Relaxed structures from a DFT study of HfI4 adsorbed on α-quartz SiO2(0001) with 9.7 geminal silanols per nm²

They can include metastable forms and reference structures, such as a clean host or a free molecule. Learned potentials proposed many of the starting structures, and made any amorphous part.

A slab (H28HfI4O84Si35), relaxed in r2SCAN+rVV10 with the first 56 atoms held:
152
Lattice="12.8783 0 0 -6.4392 11.153 0 0 0 30" pbc="T T F"
O 4.898 0.035 5
H 0.004 0.703 5.009
O 0.299 1.628 5
H 8.283 2.296 5.009
O 8.578 3.221 5
H 3.683 3.89 5.009
O 3.978 4.815 5
H -0.916 5.483 5.009
O -0.621 6.408 5
H 7.363 7.076 5.009
O 7.658 8.001 5
H 2.764 8.669 5.009
O 3.058 9.595 5
H -1.836 10.263 5.009
H 6.634 0.006 5.192
H 2.035 1.599 5.192
H 10.314 3.192 5.192
H 5.714 4.786 5.192
H 1.115 6.379 5.192
H -3.485 7.972 5.192
H 4.794 9.565 5.192
O 7.541 0.274 5.441
O 2.942 1.867 5.441
O -1.658 3.46 5.441
O 6.621 5.053 5.441
O 2.022 6.647 5.441
O -2.578 8.24 5.441
O 5.701 9.833 5.441
Si 4.106 0.968 6.098
Si -0.493 2.562 6.098
Si 7.786 4.155 6.098
Si 3.187 5.748 6.098
Si -1.413 7.341 6.098
Si 6.866 8.935 6.098
Si 2.267 10.528 6.098
O 9.677 0.513 6.697
O 5.077 2.107 6.697
O 0.478 3.7 6.697
O 8.757 5.293 6.697
O 4.157 6.887 6.697
O -0.442 8.48 6.697
O -5.042 10.073 6.697
O -0.869 1.538 7.291
O 7.41 3.131 7.291
O 2.81 4.724 7.291
O -1.789 6.317 7.291
O 6.49 7.911 7.291
O 1.891 9.504 7.291
O -2.709 11.097 7.291
Si 10.744 0.739 7.89
Si 6.144 2.333 7.89
Si 1.545 3.926 7.89
Si -3.054 5.519 7.89
Si 5.224 7.113 7.89
Si 0.625 8.706 7.89
Si -3.974 10.299 7.89
O 6.623 0.913 8.48
O 1.993 2.504 8.5
O 10.307 4.101 8.483
O 5.694 5.693 8.485
O 1.107 7.288 8.481
O -3.499 8.877 8.477
O 4.787 10.475 8.486
O 10.067 1.574 9.098
O 5.461 3.165 9.093
O 0.867 4.763 9.094
O 9.145 6.353 9.094
O 4.545 7.953 9.095
O -0.054 9.538 9.095
O -4.654 11.132 9.099
Si 1.735 1.47 9.716
Si 10.032 3.072 9.697
Si 5.417 4.659 9.696
Si 0.826 6.257 9.693
Si -3.773 7.849 9.692
Si 4.515 9.447 9.701
Si -0.097 11.034 9.691
O 4.883 0.091 10.348
O -0.633 6.467 10.35
O 0.292 1.657 10.425
O 8.578 3.296 10.361
O 3.959 4.864 10.36
O 7.651 8.06 10.36
O 3.068 9.68 10.38
O 7.475 0.116 10.82
O 2.89 1.715 10.822
O -1.707 3.299 10.822
O 6.554 4.893 10.821
O 1.96 6.489 10.822
O -2.633 8.091 10.813
O 5.654 9.677 10.826
Si 4.194 1.03 11.47
Si -0.436 2.601 11.522
Si 7.865 4.227 11.475
Si 3.258 5.799 11.479
Si -1.332 7.404 11.466
Si 6.951 8.987 11.486
Si 2.33 10.591 11.492
O 9.797 0.559 12.043
O 5.277 2.114 11.969
O 0.632 3.685 12.047
O 8.912 5.345 11.975
O 4.335 6.887 11.983
O -0.26 8.488 11.979
O -4.856 10.076 11.999
O 3.761 0.189 12.779
O -0.935 1.786 12.832
O 7.439 3.373 12.779
O 2.815 4.961 12.787
O -1.779 6.556 12.768
O 6.51 8.127 12.781
O 1.898 9.733 12.787
Si 10.778 0.786 13.31
Si 6.199 2.454 13.261
Si 1.582 4.055 13.308
Si -3.055 5.705 13.267
Si 5.265 7.218 13.269
Si 0.646 8.835 13.283
Si -3.921 10.435 13.275
O 6.972 1.185 13.917
O 5.139 10.672 13.896
O 2.348 2.811 14.003
O -2.356 4.429 13.992
O 6.016 5.959 13.956
O 1.383 7.583 13.988
O -3.173 9.185 13.977
H 6.551 0.331 14.153
H 8.819 1.397 14.234
H 1.942 1.944 14.209
H 5.607 5.1 14.178
H 0.978 6.716 14.191
H -3.596 8.328 14.189
H 4.719 9.828 14.173
O 1.621 0.186 14.297
H 4.31 3.12 14.272
O 5.266 3.311 14.292
O 0.688 4.97 14.328
H 7.956 6.399 14.281
O 8.909 6.604 14.28
H 3.408 7.936 14.323
O 4.366 8.103 14.307
H -1.241 9.548 14.26
O -0.286 9.741 14.274
H -5.769 11.139 14.336
H -0.255 4.746 14.387
O 9.773 1.426 14.496
H 9.995 3.951 14.649
I -0.423 2.096 16.48
I 8.132 3.57 16.54
I 2.455 10.104 16.647
Hf 9.845 1.477 16.849
I 9.9 1.548 19.537
